Relaxed crystal structures

Mg3WON3 (Pm-3m), relaxed in r2SCAN:
{"group": "Pm-3m", "cell": {"a": 4.235}, "sites": [["Mg", "3c", 0, 0.5, 0.5], ["W", "1a", 0, 0, 0], ["N", "3d", 0.5, 0, 0], ["O", "1b", 0.5, 0.5, 0.5]]}

Mg3TaN3F (Pm-3m), relaxed in r2SCAN:
{"group": "Pm-3m", "cell": {"a": 4.329}, "sites": [["Mg", "3c", 0, 0.5, 0.5], ["Ta", "1a", 0, 0, 0], ["N", "3d", 0.5, 0, 0], ["F", "1b", 0.5, 0.5, 0.5]]}

Mg3TaN3F (Pm-3m), relaxed in PBEsol:
{"group": "Pm-3m", "cell": {"a": 4.325}, "sites": [["Mg", "3c", 0, 0.5, 0.5], ["Ta", "1a", 0, 0, 0], ["N", "3d", 0.5, 0, 0], ["F", "1b", 0.5, 0.5, 0.5]]}

Mg3NbN3F (Pm-3m), relaxed in r2SCAN:
{"group": "Pm-3m", "cell": {"a": 4.339}, "sites": [["Mg", "3c", 0, 0.5, 0.5], ["Nb", "1a", 0, 0, 0], ["N", "3d", 0.5, 0, 0], ["F", "1b", 0.5, 0.5, 0.5]]}

Mg3TaO2N2 (P4/mmm), relaxed in r2SCAN:
{"group": "P4/mmm", "cell": {"a": 4.262, "c": 4.343}, "sites": [["Mg", "1c", 0.5, 0.5, 0], ["Mg", "2e", 0, 0.5, 0.5], ["Ta", "1a", 0, 0, 0], ["N", "2f", 0, 0.5, 0], ["O", "1b", 0, 0, 0.5], ["O", "1d", 0.5, 0.5, 0.5]]}

LaMg2N2 (P-3m1), relaxed in r2SCAN:
{"group": "P-3m1", "cell": {"a": 3.561, "c": 6.49}, "sites": [["La", "1a", 0, 0, 0], ["Mg", "2d", "1/3", "2/3", 0.6313], ["N", "2d", "1/3", "2/3", 0.2866]]}

Mg3NbN3F (Pmmm), relaxed in r2SCAN:
{"group": "Pmmm", "cell": {"a": 3.09, "b": 6.261, "c": 4.276}, "sites": [["Nb", "1a", 0, 0, 0], ["Mg", "1e", 0, 0.5, 0], ["Mg", "2p", 0.5, 0.2305, 0.5], ["N", "1c", 0, 0, 0.5], ["N", "2o", 0.5, 0.2547, 0], ["F", "1g", 0, 0.5, 0.5]]}

Mg3NbN3F (R3m), relaxed in r2SCAN:
{"group": "R3m", "cell": {"a": 3.088, "c": 31.759}, "sites": [["Nb", "3a", 0, 0, 0], ["N", "3a", 0, 0, 0.7047], ["Mg", "3a", 0, 0, 0.4183], ["N", "3a", 0, 0, 0.1235], ["Mg", "3a", 0, 0, 0.818], ["F", "3a", 0, 0, 0.8827], ["Mg", "3a", 0, 0, 0.254], ["N", "3a", 0, 0, 0.6233]]}
